Relaxed point defects in TiAs2O5 (P-421m)

Each is one defect in a periodic cell, named by the atoms that it adds and removes. Nearby atoms may have rearranged, and its site needn't be the most stable one. Unless it was free, the lattice is the bulk crystal's, which may come from another functional.

One O vacancy (As16O39Ti8), relaxed in HSE06:
63
Lattice="7.1602 7.1602 -7.7149 7.1602 -7.1602 -7.7149 -7.1602 -7.1602 -7.7149" pbc="T T T"
O 3.483 -7.257 -18.094
As 4.705 -8.437 -17.594
As 2.304 -6.035 -17.594
O 5.693 -7.441 -16.523
O 3.299 -5.047 -16.523
O 3.861 -2.161 -16.513
O 11.021 -2.113 -16.523
O 3.817 -9.315 -16.349
O 1.425 -6.924 -16.349
Ti 7.134 -7.177 -15.484
Ti 3.563 -3.606 -15.484
Ti 10.758 -3.554 -15.484
Ti -0.055 -7.201 -15.365
Ti 0.055 0.041 -15.365
O 2.101 -3.332 -14.475
O -0.147 -12.788 -14.386
O 2.048 -10.593 -14.386
O 0.147 -8.692 -14.386
O 6.87 -5.749 -14.426
O 4.992 -3.87 -14.426
O 9.329 -3.29 -14.426
O 7.45 -1.411 -14.426
O -0.327 -5.794 -14.281
O 0.327 -1.366 -14.281
As -0.926 -11.666 -13.275
As 0.926 -9.814 -13.275
As 5.951 -4.789 -13.266
As 8.37 -2.371 -13.266
As -1.254 -4.738 -13.221
As 1.254 -2.422 -13.221
O 0 -3.58 -12.75
O 7.16 -3.58 -12.808
O -3.569 -7.171 -10.435
O 3.677 -7.063 -10.379
O 3.569 0.011 -10.435
As -2.366 -8.374 -9.951
As 2.366 1.214 -9.951
As 4.857 -8.285 -9.879
As -4.766 -5.974 -9.908
As 2.455 -5.884 -9.879
As 4.766 -1.186 -9.908
O -1.419 -7.441 -8.798
O -5.693 -6.929 -8.751
O 1.467 -6.879 -8.808
O -3.811 -5.047 -8.751
O 3.811 -2.113 -8.751
O 5.693 -0.231 -8.751
O 1.419 0.281 -8.798
O 3.299 2.161 -8.798
O 5.735 -7.397 -8.634
O 3.344 -5.005 -8.634
Ti 0.026 -7.143 -7.769
Ti -3.621 -3.635 -7.65
Ti 3.621 -3.526 -7.65
O -0.249 -5.681 -6.76
O 0.249 -1.48 -6.76
O 5.06 3.332 -6.76
O 5.112 -3.727 -6.671
O -2.214 -3.907 -6.566
O 2.214 -3.253 -6.566
As -1.158 -4.834 -5.506
As 1.158 -2.326 -5.506
O 0 -3.58 -5.035
